Relaxed structures: Pnma Co2Si(101) on R-3m RbLaS2(10-14)

5 cells of Co2Si(101) on 4 of RbLaS2(10-14), with [10-1] along [1-210]; the film is strained by +1.4% and −0.7% in the plane and −0.1% along its normal. The learned potential PET-MAD placed the film on the substrate, for up to three pairs of terminations. DFT then relaxed up to 6 Å on each side of the interface, with the rest of the substrate held and the rest of the film rigid, and the same atoms of each slab alone.

The interface (120 Co, 24 La, 24 Rb, 48 S and 60 Si atoms), relaxed in r2SCAN+rVV10:
276
Lattice="8.5906 0 0 0 18.1614 0 0 0 43.2" pbc="T T F"
S 0.002 1.538 7.302
S 4.297 1.538 7.302
Rb 2.152 7.984 7.319
Rb 6.447 7.984 7.319
S 0.002 10.619 7.302
S 4.297 10.619 7.302
Rb 2.152 17.065 7.319
Rb 6.447 17.065 7.319
La 2.146 3.347 7.601
La 6.442 3.347 7.601
S 0.001 5.352 7.649
S 4.296 5.352 7.649
La 2.146 12.428 7.601
La 6.442 12.428 7.601
S 0.001 14.433 7.649
S 4.296 14.433 7.649
S 2.147 3.536 10.39
S 6.442 3.536 10.39
S 2.147 12.617 10.39
S 6.442 12.617 10.39
La 4.293 5.535 10.518
La 8.589 5.535 10.518
La 4.293 14.615 10.518
La 8.589 14.615 10.518
Rb 0.001 0.945 10.551
Rb 4.296 0.945 10.551
Rb 0.001 10.025 10.551
Rb 4.296 10.025 10.551
S 2.145 7.466 10.723
S 6.44 7.466 10.723
S 2.145 16.547 10.723
S 6.44 16.547 10.723
S 0 5.57 13.441
S 4.295 5.57 13.441
S 0 14.65 13.441
S 4.295 14.65 13.441
Rb 2.148 2.986 13.646
Rb 6.443 2.986 13.646
La 2.148 7.526 13.646
La 6.443 7.526 13.646
Rb 2.148 12.066 13.646
Rb 6.443 12.066 13.646
La 2.148 16.607 13.646
La 6.443 16.607 13.646
S 0 0.402 13.85
S 4.295 0.402 13.85
S 0 9.482 13.85
S 4.295 9.482 13.85
S 2.148 7.601 16.557
S 6.443 7.601 16.557
S 2.148 16.682 16.557
S 6.443 16.682 16.557
La 0 0.477 16.762
La 4.295 0.477 16.762
Rb 0 5.017 16.762
Rb 4.295 5.017 16.762
La 0 9.558 16.762
La 4.295 9.558 16.762
Rb 0 14.098 16.762
Rb 4.295 14.098 16.762
S 2.148 2.433 16.966
S 6.443 2.433 16.966
S 2.148 11.514 16.966
S 6.443 11.514 16.966
S 0.007 0.586 19.623
S 4.382 0.582 19.615
S 8.54 9.65 19.621
S 4.314 9.676 19.614
La 6.505 2.56 19.801
La 6.423 11.623 19.75
Rb 2.19 7.046 19.871
Rb 6.433 7.055 19.926
La 2.118 11.635 19.867
Rb 2.148 16.113 19.892
Rb 6.452 16.089 19.949
La 2.208 2.528 19.994
S 0.018 4.489 20.129
S 4.383 4.465 20.058
S 4.319 13.514 20.125
S 8.52 13.519 20.152
Rb 4.315 9.057 22.719
S 2.057 11.454 22.675
Rb 8.488 18.01 22.672
Rb 4.635 18.093 22.692
S 2.486 2.352 22.813
Rb 8.408 9.145 22.784
La 4.503 4.372 23.057
La 0.048 4.956 23.098
S 2.442 6.561 23.137
S 2.263 15.719 23.149
La 8.419 13.319 23.215
La 4.199 13.605 23.179
S 6.861 2.663 23.564
S 6.49 6.676 23.611
S 6.626 15.53 23.648
S 6.35 11.408 23.877
Si 1.51 11.148 25.04
Co 3.063 2.024 25.142
Si 1.393 7.41 25.123
Si 1.458 14.909 25.156
Si 1.472 0.251 25.283
Si 1.518 3.759 25.272
Co 3.044 5.623 25.256
Co 3.062 16.637 25.296
Co 5.791 2.069 25.489
Co 7.804 3.683 25.515
Co 5.723 5.714 25.518
Co 7.708 7.365 25.485
Co 3.08 9.333 25.527
Co 3.107 12.999 25.488
Co 7.759 14.869 25.549
Co 5.801 16.536 25.544
Co 5.769 9.421 25.619
Co 7.776 11.184 25.555
Co 5.781 12.862 25.587
Co 7.784 0.264 25.712
Si 4.508 0.24 25.828
Si 4.438 3.847 25.94
Si 4.462 7.536 25.86
Si 4.382 11.14 25.905
Si 4.47 14.783 25.975
Co 0.818 9.309 26.121
Co 0.85 12.99 26.14
Co 0.824 5.618 26.295
Co 0.871 2.021 26.415
Co 0.846 16.614 26.4
Si 7.341 5.677 27.123
Co 2.502 7.469 27.081
Si 7.387 9.323 27.141
Co 2.485 11.139 27.133
Co 2.513 14.803 27.139
Co 2.572 0.229 27.168
Si 7.342 2.048 27.22
Co 2.534 3.886 27.184
Si 7.408 12.945 27.163
Si 7.346 16.582 27.222
Co 6.06 0.232 27.513
Co 4.244 2.05 27.467
Co 6.079 3.886 27.495
Co 4.223 5.703 27.485
Co 6.064 7.531 27.495
Co 6.068 11.139 27.55
Co 6.089 14.723 27.53
Co 4.248 16.589 27.499
Co 4.207 9.32 27.561
Co 4.224 12.953 27.557
Co 0.069 7.511 27.803
Co 0.104 11.132 27.813
Co 0.082 14.741 27.849
Co 0.084 0.237 27.913
Co 0.054 3.877 27.863
Si 1.815 9.299 28.191
Si 1.832 12.963 28.224
Si 1.946 2.056 28.327
Si 1.868 5.694 28.279
Si 1.927 16.59 28.327
Si 4.243 0.246 28.925
Si 4.255 3.874 28.904
Si 4.218 7.498 28.918
Si 4.206 11.134 28.936
Si 4.223 14.778 28.923
Co 5.955 2.057 29.226
Co 5.952 5.701 29.217
Co 5.945 9.315 29.247
Co 5.957 16.576 29.234
Co 5.946 12.945 29.258
Co 1.857 0.244 29.637
Co 0.01 2.062 29.606
Co 1.846 3.881 29.628
Co 0.002 5.701 29.602
Co 1.855 7.516 29.594
Co 0.009 9.323 29.593
Co 1.858 11.129 29.596
Co 0.007 12.936 29.604
Co 1.858 14.754 29.616
Co 0.009 16.569 29.605
Si 7.248 0.236 29.787
Si 7.248 3.881 29.772
Si 7.254 7.511 29.752
Si 7.251 11.129 29.751
Si 7.254 14.757 29.77
Co 3.571 2.066 30.096
Co 3.56 5.682 30.089
Co 3.556 9.314 30.107
Co 3.559 12.957 30.104
Co 3.566 16.589 30.1
Co 5.243 0.24 30.965
Co 5.243 3.873 30.965
Co 5.243 7.505 30.965
Co 5.243 11.137 30.965
Co 5.243 14.769 30.965
Si 1.567 2.055 31.3
Si 1.567 5.687 31.3
Si 1.567 9.32 31.3
Si 1.567 12.952 31.3
Si 1.567 16.584 31.3
Co 0.225 0.239 31.468
Co 6.957 2.054 31.477
Co 0.225 3.871 31.468
Co 6.957 5.687 31.477
Co 0.225 7.503 31.468
Co 6.957 9.319 31.477
Co 0.225 11.136 31.468
Co 6.957 12.951 31.477
Co 0.225 14.768 31.468
Co 6.957 16.584 31.477
Co 2.875 0.239 31.807
Co 2.875 3.871 31.807
Co 2.875 7.503 31.807
Co 2.875 11.135 31.807
Co 2.875 14.768 31.807
Si 4.631 2.056 32.129
Si 4.631 5.688 32.129
Si 4.631 9.32 32.129
Si 4.631 12.953 32.129
Si 4.631 16.585 32.129
Si 6.951 0.238 32.828
Si 6.951 3.87 32.828
Si 6.951 7.503 32.828
Si 6.951 11.135 32.828
Si 6.951 14.767 32.828
Co 0.121 2.056 33.207
Co 0.121 5.688 33.207
Co 0.121 9.32 33.207
Co 0.121 12.952 33.207
Co 0.121 16.585 33.207
Co 4.606 0.24 33.532
Co 4.606 3.872 33.532
Co 4.606 7.504 33.532
Co 4.606 11.137 33.532
Co 4.606 14.769 33.532
Co 2.802 2.054 33.55
Co 2.802 5.686 33.55
Co 2.802 9.319 33.55
Co 2.802 12.951 33.55
Co 2.802 16.583 33.55
Si 1.435 0.239 33.737
Si 1.435 3.871 33.737
Si 1.435 7.504 33.737
Si 1.435 11.136 33.737
Si 1.435 14.768 33.737
Co 6.28 2.055 33.983
Co 6.28 5.688 33.983
Co 6.28 9.32 33.983
Co 6.28 12.952 33.983
Co 6.28 16.584 33.983
Co 8.008 0.24 34.83
Co 8.008 3.872 34.83
Co 8.008 7.504 34.83
Co 8.008 11.136 34.83
Co 8.008 14.769 34.83
Co 3.015 0.24 35.349
Co 1.125 2.054 35.323
Si 4.337 2.056 35.303
Co 3.015 3.872 35.349
Co 1.125 5.687 35.323
Si 4.337 5.688 35.303
Co 3.015 7.505 35.349
Co 1.125 9.319 35.323
Si 4.337 9.32 35.303
Co 3.015 11.137 35.349
Co 1.125 12.951 35.323
Si 4.337 12.953 35.303
Co 3.015 14.769 35.349
Co 1.125 16.584 35.323
Si 4.337 16.585 35.303
Co 5.742 0.238 35.654
Co 5.742 3.87 35.654
Co 5.742 7.502 35.654
Co 5.742 11.135 35.654
Co 5.742 14.767 35.654
Si 7.419 2.056 35.939
Si 7.419 5.688 35.939
Si 7.419 9.32 35.939
Si 7.419 12.953 35.939
Si 7.419 16.585 35.939

The strained slab of Pnma Co2Si(101) alone (120 Co and 60 Si atoms), relaxed in r2SCAN+rVV10:
180
Lattice="8.5906 0 0 0 18.1614 0 0 0 24" pbc="T T F"
Si 1.464 0.256 6.58
Si 1.463 3.888 6.58
Si 1.462 7.521 6.58
Si 1.463 11.153 6.58
Si 1.464 14.786 6.579
Co 3.143 2.073 6.866
Co 3.143 5.705 6.866
Co 3.143 9.337 6.866
Co 3.143 12.969 6.866
Co 3.143 16.602 6.866
Si 4.559 0.256 7.171
Co 7.745 0.256 7.19
Co 5.884 2.073 7.176
Si 4.559 3.889 7.17
Co 7.744 3.887 7.19
Co 5.884 5.705 7.176
Si 4.559 7.521 7.171
Co 7.744 7.521 7.19
Co 5.885 9.337 7.176
Si 4.559 11.153 7.171
Co 7.744 11.154 7.19
Co 5.884 12.969 7.176
Si 4.559 14.785 7.171
Co 7.745 14.786 7.19
Co 5.884 16.602 7.176
Co 0.882 2.072 7.703
Co 0.882 5.704 7.702
Co 0.882 9.338 7.703
Co 0.882 12.97 7.703
Co 0.883 16.602 7.703
Co 2.596 0.256 8.558
Co 2.596 3.888 8.558
Co 2.596 7.521 8.558
Co 2.596 11.153 8.558
Co 2.596 14.785 8.558
Si 7.444 2.072 8.772
Si 7.444 5.705 8.771
Si 7.444 9.337 8.773
Si 7.444 12.969 8.772
Si 7.444 16.602 8.772
Co 6.087 0.256 8.997
Co 4.264 2.072 8.99
Co 6.087 3.889 8.997
Co 4.264 5.705 8.99
Co 6.087 7.521 8.998
Co 4.264 9.337 8.99
Co 6.087 11.153 8.997
Co 4.264 12.969 8.99
Co 6.087 14.785 8.997
Co 4.264 16.602 8.99
Co 0.173 0.256 9.328
Co 0.173 3.889 9.328
Co 0.172 7.521 9.328
Co 0.173 11.153 9.328
Co 0.173 14.785 9.328
Si 1.921 2.072 9.702
Si 1.921 5.705 9.701
Si 1.921 9.337 9.702
Si 1.921 12.969 9.702
Si 1.921 16.602 9.702
Si 4.244 0.256 10.388
Si 4.244 3.889 10.388
Si 4.244 7.521 10.388
Si 4.244 11.153 10.388
Si 4.244 14.786 10.388
Co 5.979 2.072 10.713
Co 5.979 5.705 10.713
Co 5.979 9.337 10.714
Co 5.979 12.969 10.714
Co 5.979 16.602 10.714
Co 1.912 0.256 11.066
Co 0.055 2.072 11.067
Co 1.912 3.889 11.066
Co 0.055 5.705 11.067
Co 1.912 7.521 11.066
Co 0.055 9.337 11.067
Co 1.912 11.153 11.066
Co 0.055 12.969 11.067
Co 1.912 14.785 11.066
Co 0.055 16.601 11.067
Si 7.293 0.256 11.232
Si 7.293 3.888 11.232
Si 7.293 7.521 11.232
Si 7.293 11.153 11.232
Si 7.293 14.785 11.232
Co 3.6 2.073 11.572
Co 3.6 5.705 11.572
Co 3.6 9.337 11.572
Co 3.6 12.969 11.572
Co 3.601 16.602 11.572
Co 5.29 0.257 12.43
Co 5.29 3.89 12.43
Co 5.29 7.522 12.43
Co 5.29 11.154 12.43
Co 5.29 14.787 12.43
Si 1.614 2.072 12.765
Si 1.614 5.705 12.765
Si 1.614 9.337 12.765
Si 1.614 12.969 12.765
Si 1.614 16.601 12.765
Co 0.272 0.256 12.933
Co 7.004 2.071 12.941
Co 0.272 3.888 12.933
Co 7.004 5.704 12.941
Co 0.272 7.521 12.933
Co 7.004 9.336 12.941
Co 0.272 11.153 12.933
Co 7.004 12.968 12.941
Co 0.272 14.785 12.933
Co 7.004 16.601 12.941
Co 2.921 0.256 13.272
Co 2.921 3.888 13.272
Co 2.921 7.52 13.272
Co 2.921 11.152 13.272
Co 2.921 14.785 13.272
Si 4.678 2.073 13.593
Si 4.678 5.705 13.593
Si 4.678 9.338 13.593
Si 4.678 12.97 13.593
Si 4.678 16.602 13.593
Si 6.997 0.255 14.292
Si 6.997 3.888 14.292
Si 6.997 7.52 14.292
Si 6.997 11.152 14.292
Si 6.997 14.784 14.292
Co 0.167 2.073 14.671
Co 0.167 5.705 14.671
Co 0.167 9.337 14.671
Co 0.167 12.97 14.671
Co 0.167 16.602 14.671
Co 4.652 0.257 14.996
Co 2.848 2.071 15.014
Co 4.652 3.889 14.996
Co 2.848 5.704 15.014
Co 4.652 7.521 14.996
Co 2.848 9.336 15.014
Co 4.652 11.154 14.996
Co 2.848 12.968 15.014
Co 4.652 14.786 14.996
Co 2.848 16.6 15.014
Si 1.482 0.256 15.201
Si 1.482 3.888 15.201
Si 1.482 7.521 15.201
Si 1.482 11.153 15.201
Si 1.482 14.785 15.201
Co 6.326 2.072 15.447
Co 6.326 5.705 15.447
Co 6.326 9.337 15.447
Co 6.326 12.969 15.447
Co 6.326 16.601 15.447
Co 8.054 0.257 16.294
Co 8.054 3.889 16.294
Co 8.054 7.521 16.294
Co 8.054 11.154 16.294
Co 8.054 14.786 16.294
Co 3.062 0.257 16.813
Co 1.172 2.071 16.788
Si 4.383 2.073 16.768
Co 3.062 3.889 16.813
Co 1.172 5.704 16.788
Si 4.383 5.705 16.768
Co 3.062 7.522 16.813
Co 1.172 9.336 16.788
Si 4.383 9.337 16.768
Co 3.062 11.154 16.813
Co 1.172 12.968 16.788
Si 4.383 12.97 16.768
Co 3.062 14.786 16.813
Co 1.172 16.601 16.788
Si 4.383 16.602 16.768
Co 5.789 0.255 17.118
Co 5.789 3.887 17.118
Co 5.789 7.52 17.118
Co 5.789 11.152 17.118
Co 5.789 14.784 17.118
Si 7.465 2.073 17.404
Si 7.465 5.705 17.404
Si 7.465 9.338 17.404
Si 7.465 12.97 17.404
Si 7.465 16.602 17.404

The interface (120 Co, 24 La, 24 Rb, 48 S and 60 Si atoms), relaxed in r2SCAN+rVV10:
276
Lattice="8.5906 0 0 0 18.1614 0 0 0 43.2" pbc="T T F"
S 0.002 1.538 7.384
S 4.297 1.538 7.384
Rb 2.152 7.984 7.4
Rb 6.447 7.984 7.4
S 0.002 10.619 7.384
S 4.297 10.619 7.384
Rb 2.152 17.065 7.4
Rb 6.447 17.065 7.4
La 2.146 3.347 7.682
La 6.442 3.347 7.682
S 0.001 5.352 7.73
S 4.296 5.352 7.73
La 2.146 12.428 7.682
La 6.442 12.428 7.682
S 0.001 14.433 7.73
S 4.296 14.433 7.73
S 2.147 3.536 10.472
S 6.442 3.536 10.472
S 2.147 12.617 10.472
S 6.442 12.617 10.472
Rb 0.001 0.945 10.632
Rb 4.296 0.945 10.632
La 4.293 5.535 10.599
La 8.589 5.535 10.599
Rb 0.001 10.025 10.632
Rb 4.296 10.025 10.632
La 4.293 14.615 10.599
La 8.589 14.615 10.599
S 2.145 7.466 10.804
S 6.44 7.466 10.804
S 2.145 16.547 10.804
S 6.44 16.547 10.804
S 0 5.57 13.522
S 4.295 5.57 13.522
S 0 14.65 13.522
S 4.295 14.65 13.522
Rb 2.148 2.986 13.727
Rb 6.443 2.986 13.727
La 2.148 7.526 13.727
La 6.443 7.526 13.727
Rb 2.148 12.066 13.727
Rb 6.443 12.066 13.727
La 2.148 16.607 13.727
La 6.443 16.607 13.727
S 0 0.402 13.932
S 4.295 0.402 13.932
S 0 9.482 13.932
S 4.295 9.482 13.932
S 2.148 7.601 16.638
S 6.443 7.601 16.638
S 2.148 16.682 16.638
S 6.443 16.682 16.638
La 0 0.477 16.843
La 4.295 0.477 16.843
Rb 0 5.017 16.843
Rb 4.295 5.017 16.843
La 0 9.558 16.843
La 4.295 9.558 16.843
Rb 0 14.098 16.843
Rb 4.295 14.098 16.843
S 2.148 2.433 17.048
S 6.443 2.433 17.048
S 2.148 11.514 17.048
S 6.443 11.514 17.048
S 4.263 0.538 19.721
S 8.556 0.527 19.726
S 0.03 9.661 19.727
S 4.361 9.663 19.717
Rb 2.159 16.096 19.784
Rb 6.423 6.987 19.889
La 2.212 11.633 19.916
La 6.508 11.589 19.861
La 2.094 2.511 20.022
La 6.395 2.518 19.99
Rb 2.138 7.009 19.993
Rb 6.46 16.146 20.03
S 8.544 4.443 20.105
S 4.231 4.431 20.217
S 0.005 13.516 20.212
S 4.434 13.519 20.188
S 2.373 11.58 22.72
S 2.394 15.583 22.83
Rb 4.278 0.061 22.912
S 6.37 2.51 22.894
Rb 4.294 8.963 22.905
Rb 0.065 9.07 22.925
Rb 0.078 18.081 22.912
S 1.906 2.55 22.974
S 6.336 6.511 23.012
La 8.47 4.569 23.065
La 4.221 4.522 23.219
S 1.939 6.5 23.218
La 0.309 13.585 23.204
La 4.35 13.584 23.17
S 6.782 11.681 23.776
S 6.768 15.468 23.834
Co 6.387 2.596 25.126
Si 2.336 15.479 25.146
Co 6.355 6.384 25.197
Si 2.397 11.705 25.326
Co 6.308 13.56 25.252
Co 1.278 2.667 25.402
Co 6.287 10.203 25.373
Co 6.287 16.996 25.363
Co 1.309 6.278 25.474
Co 8.215 11.76 25.529
Co 8.181 15.387 25.564
Si 2.579 0.887 25.713
Co 7.777 4.481 25.694
Si 2.551 8.091 25.71
Co 7.791 0.829 25.785
Si 2.563 4.466 25.798
Co 7.803 8.159 25.787
Co 1.314 13.592 25.84
Co 1.227 9.891 25.897
Co 1.218 17.267 25.899
Co 3.917 2.684 26.029
Co 3.914 6.295 26.042
Co 3.705 13.625 25.969
Si 5.37 0.78 26.142
Co 3.75 9.971 26.054
Co 3.745 17.135 26.058
Si 5.499 4.483 26.224
Si 5.41 8.224 26.176
Si 5.127 11.844 26.194
Si 5.24 15.321 26.263
Si 8.007 2.687 27
Si 7.995 6.293 26.999
Si 7.855 10.008 27.044
Si 7.907 13.562 26.968
Si 7.852 17.153 27.053
Co 1.024 0.967 27.42
Co 0.998 4.488 27.377
Co 1.014 8.035 27.43
Co 1.024 15.396 27.448
Co 1.019 11.765 27.452
Co 5.642 2.65 27.662
Co 5.626 6.327 27.688
Co 5.533 9.986 27.728
Co 5.549 13.56 27.699
Co 5.539 17.184 27.731
Co 3.746 0.868 27.793
Co 3.78 4.495 27.797
Co 3.742 8.114 27.792
Co 3.655 11.763 27.832
Co 3.677 15.397 27.846
Si 2.39 2.7 27.897
Si 2.379 6.287 27.898
Si 2.344 9.917 27.957
Si 2.348 13.585 27.984
Si 2.348 17.232 27.953
Co 7.259 0.862 28.249
Co 7.244 8.133 28.239
Co 7.252 15.355 28.238
Co 7.258 4.492 28.27
Co 7.258 11.789 28.258
Co 0.37 2.695 29.099
Co 0.363 6.295 29.096
Co 0.348 9.942 29.089
Co 0.332 13.577 29.087
Co 0.352 17.212 29.088
Si 5.291 0.863 29.446
Si 5.283 8.128 29.446
Si 5.263 11.758 29.434
Si 5.268 15.395 29.438
Si 5.305 4.495 29.463
Co 2.056 0.868 29.624
Co 3.938 2.681 29.607
Co 2.069 4.495 29.613
Co 3.931 6.305 29.611
Co 2.054 8.12 29.626
Co 3.918 9.934 29.637
Co 3.931 13.574 29.645
Co 2.038 15.394 29.65
Co 3.92 17.223 29.641
Co 2.033 11.758 29.651
Co 6.585 2.669 29.94
Co 6.583 6.324 29.943
Co 6.571 9.943 29.941
Co 6.559 13.577 29.941
Co 6.576 17.208 29.941
Si 8.306 0.867 30.264
Si 8.306 4.496 30.277
Si 8.302 8.124 30.259
Si 8.296 11.758 30.268
Si 8.294 15.396 30.262
Si 2.053 2.678 31.014
Si 2.053 6.31 31.014
Si 2.053 9.942 31.014
Si 2.053 13.575 31.014
Si 2.053 17.207 31.014
Co 3.809 0.862 31.357
Co 3.809 4.494 31.357
Co 3.809 8.126 31.357
Co 3.809 11.758 31.357
Co 3.809 15.391 31.357
Co 6.464 0.865 31.704
Co 8.309 2.68 31.653
Co 6.464 4.497 31.704
Co 8.309 6.313 31.653
Co 6.464 8.129 31.704
Co 8.309 9.945 31.653
Co 6.464 11.762 31.704
Co 8.309 13.577 31.653
Co 6.464 15.394 31.704
Co 8.309 17.209 31.653
Si 5.123 2.68 31.846
Si 5.123 6.312 31.846
Si 5.123 9.944 31.846
Si 5.123 13.576 31.846
Si 5.123 17.209 31.846
Co 1.414 0.862 32.153
Co 1.414 4.494 32.153
Co 1.414 8.127 32.153
Co 1.414 11.759 32.153
Co 1.414 15.391 32.153
Co 3.144 2.68 33.018
Co 3.144 6.312 33.018
Co 3.144 9.945 33.018
Co 3.144 13.577 33.018
Co 3.144 17.209 33.018
Si 8.036 0.864 33.393
Si 8.036 4.497 33.393
Si 8.036 8.129 33.393
Si 8.036 11.761 33.393
Si 8.036 15.393 33.393
Co 6.684 2.681 33.541
Co 6.684 6.313 33.541
Co 6.684 9.945 33.541
Co 6.684 13.577 33.541
Co 6.684 17.21 33.541
Co 4.822 0.863 33.588
Co 4.822 4.495 33.588
Co 4.822 8.127 33.588
Co 4.822 11.759 33.588
Co 4.822 15.392 33.588
Co 0.78 2.68 33.831
Co 0.78 6.312 33.831
Co 0.78 9.945 33.831
Co 0.78 13.577 33.831
Co 0.78 17.209 33.831
Si 2.44 0.864 34.157
Si 2.44 4.497 34.157
Si 2.44 8.129 34.157
Si 2.44 11.761 34.157
Si 2.44 15.393 34.157
Si 5.03 2.679 35.134
Si 5.03 6.312 35.134
Si 5.03 9.944 35.134
Si 5.03 13.576 35.134
Si 5.03 17.208 35.134
Co 6.566 0.863 35.312
Co 6.566 4.496 35.312
Co 6.566 8.128 35.312
Co 6.566 11.76 35.312
Co 6.566 15.392 35.312
Co 2.527 2.681 35.503
Co 2.527 6.314 35.503
Co 2.527 9.946 35.503
Co 2.527 13.578 35.503
Co 2.527 17.21 35.503
Co 0.619 0.864 35.555
Co 0.619 4.496 35.555
Co 0.619 8.128 35.555
Co 0.619 11.76 35.555
Co 0.619 15.393 35.555
Si 7.905 2.68 35.652
Si 7.905 6.312 35.652
Si 7.905 9.944 35.652
Si 7.905 13.577 35.652
Si 7.905 17.209 35.652
Co 3.942 0.863 35.87
Co 3.942 4.495 35.87
Co 3.942 8.127 35.87
Co 3.942 11.76 35.87
Co 3.942 15.392 35.87

The strained slab of Pnma Co2Si(101) alone (120 Co and 60 Si atoms), relaxed in r2SCAN+rVV10:
180
Lattice="8.5906 0 0 0 18.1614 0 0 0 24" pbc="T T F"
Co 6.509 2.684 6.77
Co 6.509 6.316 6.77
Co 6.509 9.949 6.77
Co 6.509 13.581 6.77
Co 6.509 17.213 6.77
Si 2.53 0.868 6.9
Si 2.529 4.5 6.9
Si 2.53 8.132 6.9
Si 2.53 11.765 6.9
Si 2.528 15.397 6.9
Co 7.876 0.868 7.137
Co 1.211 2.683 7.106
Co 7.876 4.5 7.136
Co 1.211 6.316 7.106
Co 7.876 8.133 7.136
Co 1.211 9.949 7.106
Co 7.876 11.765 7.136
Co 1.211 13.58 7.106
Co 7.876 15.397 7.136
Co 1.211 17.214 7.106
Co 3.823 2.684 7.344
Co 3.822 6.316 7.344
Co 3.823 9.949 7.344
Co 3.823 13.581 7.344
Co 3.823 17.212 7.344
Si 5.334 0.868 7.427
Si 5.335 4.5 7.429
Si 5.334 8.132 7.427
Si 5.335 11.765 7.428
Si 5.337 15.397 7.43
Si 7.974 2.684 8.494
Si 7.973 6.316 8.494
Si 7.974 9.949 8.494
Si 7.973 13.581 8.494
Si 7.974 17.213 8.494
Co 1.042 0.868 8.785
Co 1.042 4.5 8.785
Co 1.042 8.133 8.785
Co 1.042 11.765 8.785
Co 1.042 15.397 8.785
Co 5.585 2.684 9.044
Co 5.585 6.316 9.044
Co 5.585 9.948 9.044
Co 5.585 13.58 9.044
Co 5.585 17.214 9.044
Co 3.75 0.868 9.112
Co 3.75 4.5 9.112
Co 3.75 8.132 9.112
Co 3.75 11.765 9.112
Co 3.75 15.397 9.112
Si 2.389 2.684 9.243
Si 2.389 6.316 9.243
Si 2.389 9.948 9.243
Si 2.389 13.581 9.243
Si 2.389 17.213 9.243
Co 7.277 0.868 9.639
Co 7.277 4.5 9.639
Co 7.277 8.133 9.639
Co 7.277 11.765 9.639
Co 7.276 15.397 9.639
Co 0.42 2.684 10.487
Co 0.42 6.316 10.487
Co 0.42 9.949 10.487
Co 0.42 13.581 10.487
Co 0.42 17.213 10.487
Si 5.295 0.868 10.782
Si 5.295 4.5 10.782
Si 5.295 8.133 10.782
Si 5.295 11.765 10.782
Si 5.295 15.397 10.782
Co 2.106 0.867 10.976
Co 3.95 2.683 10.955
Co 2.106 4.5 10.976
Co 3.95 6.316 10.955
Co 2.106 8.132 10.976
Co 3.95 9.948 10.955
Co 2.106 11.764 10.976
Co 3.95 13.58 10.955
Co 2.106 15.396 10.976
Co 3.95 17.213 10.955
Co 6.597 2.685 11.299
Co 6.597 6.317 11.299
Co 6.597 9.949 11.299
Co 6.597 13.582 11.299
Co 6.597 17.214 11.299
Si 8.344 0.869 11.636
Si 8.344 4.501 11.636
Si 8.344 8.133 11.636
Si 8.344 11.765 11.636
Si 8.344 15.398 11.636
Si 2.092 2.683 12.366
Si 2.092 6.315 12.366
Si 2.092 9.947 12.366
Si 2.092 13.579 12.366
Si 2.092 17.212 12.366
Co 3.848 0.866 12.709
Co 3.848 4.499 12.709
Co 3.848 8.131 12.709
Co 3.848 11.763 12.709
Co 3.848 15.396 12.709
Co 8.348 2.685 13.005
Co 8.348 6.317 13.005
Co 8.348 9.95 13.005
Co 8.348 13.582 13.005
Co 8.348 17.214 13.005
Co 6.503 0.87 13.056
Co 6.503 4.502 13.056
Co 6.503 8.134 13.056
Co 6.503 11.766 13.056
Co 6.503 15.399 13.056
Si 5.162 2.684 13.198
Si 5.162 6.317 13.198
Si 5.162 9.949 13.198
Si 5.162 13.581 13.198
Si 5.162 17.214 13.198
Co 1.453 0.867 13.505
Co 1.453 4.499 13.505
Co 1.453 8.131 13.505
Co 1.453 11.764 13.505
Co 1.453 15.396 13.505
Co 3.183 2.685 14.369
Co 3.183 6.317 14.369
Co 3.183 9.949 14.369
Co 3.183 13.582 14.369
Co 3.183 17.214 14.369
Si 8.075 0.869 14.745
Si 8.075 4.501 14.745
Si 8.075 8.134 14.745
Si 8.075 11.766 14.745
Si 8.075 15.398 14.745
Co 4.861 0.867 14.94
Co 6.723 2.685 14.892
Co 4.861 4.5 14.94
Co 6.723 6.318 14.892
Co 4.861 8.132 14.94
Co 6.723 9.95 14.892
Co 4.861 11.764 14.94
Co 6.723 13.582 14.892
Co 4.861 15.396 14.94
Co 6.723 17.215 14.892
Co 0.819 2.685 15.183
Co 0.819 6.317 15.183
Co 0.819 9.95 15.183
Co 0.819 13.582 15.183
Co 0.819 17.214 15.183
Si 2.479 0.869 15.509
Si 2.479 4.501 15.509
Si 2.479 8.134 15.509
Si 2.479 11.766 15.509
Si 2.479 15.398 15.509
Si 5.069 2.684 16.485
Si 5.069 6.316 16.485
Si 5.069 9.949 16.485
Si 5.069 13.581 16.485
Si 5.069 17.213 16.485
Co 6.604 0.868 16.664
Co 6.604 4.5 16.664
Co 6.604 8.133 16.664
Co 6.604 11.765 16.664
Co 6.604 15.397 16.664
Co 0.658 0.868 16.907
Co 2.566 2.686 16.855
Co 0.658 4.501 16.907
Co 2.566 6.318 16.855
Co 0.658 8.133 16.907
Co 2.566 9.951 16.855
Co 0.658 11.765 16.907
Co 2.566 13.583 16.855
Co 0.658 15.397 16.907
Co 2.566 17.215 16.855
Si 7.944 2.685 17.004
Si 7.944 6.317 17.004
Si 7.944 9.949 17.004
Si 7.944 13.581 17.004
Si 7.944 17.214 17.004
Co 3.981 0.868 17.221
Co 3.981 4.5 17.221
Co 3.981 8.132 17.221
Co 3.981 11.765 17.221
Co 3.981 15.397 17.221
